Relaxed structures: Pm-3m TiRu(110) on P-4m2 Si3Ge(112) [diamond structure (110)]

3 cells of TiRu(110) on 1 of Si3Ge(112), with [1-11] along [1-10]; the film is strained by +3.3% and +3.1% in the plane and −2.2% along its normal. The learned potential PET-MAD placed the film on the substrate, for up to three pairs of terminations. DFT then relaxed up to 6 Å on each side of the interface, with the rest of the substrate held and the rest of the film rigid, and the same atoms of each slab alone.

The interface (12 Ge, 4 H, 18 Ru, 36 Si and 18 Ti atoms), relaxed in r2SCAN+rVV10:
88
Lattice="5.4703 0 0 0 7.7543 0 0 0 50.4" pbc="T T F"
H 0.528 3.796 7.645
H 3.625 5.804 7.629
H 3.58 1.839 7.66
H 0.485 7.722 7.672
Si 2.723 1.865 8.886
Si 1.407 3.798 8.853
Ge 2.717 5.775 8.87
Si 1.353 7.719 8.889
Si 4.115 1.853 10.773
Ge 0.006 3.818 10.782
Si 4.096 5.774 10.809
Si 5.467 7.686 10.801
Ge 2.735 1.874 12.725
Si 1.366 3.836 12.748
Si 2.737 5.747 12.729
Si 1.374 7.663 12.706
Si 4.103 5.724 14.642
Si 4.103 1.885 14.681
Si 0 3.805 14.662
Ge 0 7.682 14.662
Si 2.735 1.875 16.6
Si 1.368 3.794 16.581
Ge 2.735 5.752 16.6
Si 1.368 7.71 16.619
Si 4.103 1.865 18.52
Ge 0 3.823 18.539
Si 0 7.7 18.539
Si 4.103 5.781 18.558
Ge 2.735 1.893 20.477
Si 1.368 3.851 20.497
Si 2.735 5.77 20.477
Si 1.368 7.69 20.458
Si 4.103 1.922 22.435
Si 0 3.841 22.416
Si 4.103 5.76 22.397
Ge 0 7.718 22.416
Si 1.368 3.831 24.335
Si 2.735 1.911 24.355
Ge 2.735 5.789 24.355
Si 1.368 7.746 24.374
Si 4.104 1.893 26.27
Ge 0.005 3.843 26.292
Si 4.102 5.796 26.319
Si 5.462 7.722 26.289
Ge 2.743 1.909 28.229
Si 2.725 5.78 28.24
Si 1.395 7.695 28.179
Si 1.352 3.867 28.262
Si 4.012 1.926 30.248
Si 0.07 3.837 30.229
Si 4.022 5.765 30.19
Ge 0.108 7.713 30.158
Ti 0.316 1.638 32.211
Ti 3.779 4.075 32.209
Ti 2.043 6.717 32.183
Ru 2.902 1.501 32.35
Ru 1.181 4.216 32.349
Ru 4.746 6.722 32.335
Ru 1.117 0.261 34.348
Ti 3.873 0.265 34.343
Ti 0.204 5.443 34.343
Ti 2.041 2.854 34.364
Ru 4.777 2.854 34.363
Ru 2.96 5.444 34.357
Ti 0.214 1.558 36.469
Ru 2.948 1.56 36.476
Ru 1.131 4.145 36.477
Ti 3.865 4.147 36.469
Ti 2.039 6.728 36.465
Ru 4.775 6.73 36.479
Ru 1.129 0.268 38.552
Ti 3.861 0.267 38.575
Ti 2.038 2.852 38.575
Ru 4.776 2.853 38.552
Ti 0.214 5.436 38.575
Ru 2.953 5.437 38.552
Ti 0.217 1.554 40.75
Ru 2.953 1.559 40.681
Ru 1.13 4.143 40.681
Ti 3.864 4.139 40.75
Ti 2.04 6.724 40.75
Ru 4.777 6.728 40.681
Ru 1.136 0.268 42.648
Ru 4.782 2.853 42.648
Ru 2.959 5.438 42.648
Ti 3.865 0.259 42.789
Ti 2.041 2.844 42.789
Ti 0.218 5.429 42.789

The strained slab of Pm-3m TiRu(110) alone (18 Ru and 18 Ti atoms), relaxed in r2SCAN+rVV10:
36
Lattice="5.4703 0 0 0 7.7543 0 0 0 24" pbc="T T F"
Ti 0.205 1.538 6.766
Ti 3.85 4.125 6.766
Ti 2.028 6.71 6.764
Ru 2.959 1.567 6.892
Ru 1.14 4.155 6.891
Ru 4.785 6.738 6.891
Ti 3.856 0.262 8.814
Ti 2.033 2.847 8.814
Ti 0.21 5.432 8.814
Ru 1.125 0.264 8.857
Ru 4.772 2.849 8.856
Ru 2.949 5.433 8.857
Ti 0.211 1.556 10.954
Ru 2.948 1.558 10.964
Ru 1.125 4.143 10.964
Ti 3.858 4.141 10.953
Ti 2.035 6.726 10.953
Ru 4.772 6.727 10.964
Ru 1.125 0.266 13.032
Ru 4.772 2.851 13.032
Ru 2.948 5.436 13.032
Ti 3.857 0.265 13.056
Ti 2.033 2.85 13.056
Ti 0.21 5.434 13.056
Ti 0.213 1.553 15.23
Ru 2.949 1.557 15.161
Ru 1.126 4.142 15.161
Ti 3.86 4.137 15.23
Ti 2.036 6.722 15.23
Ru 4.773 6.726 15.161
Ru 1.132 0.267 17.129
Ru 4.778 2.851 17.129
Ru 2.955 5.436 17.129
Ti 3.861 0.257 17.27
Ti 2.037 2.842 17.27
Ti 0.214 5.427 17.27
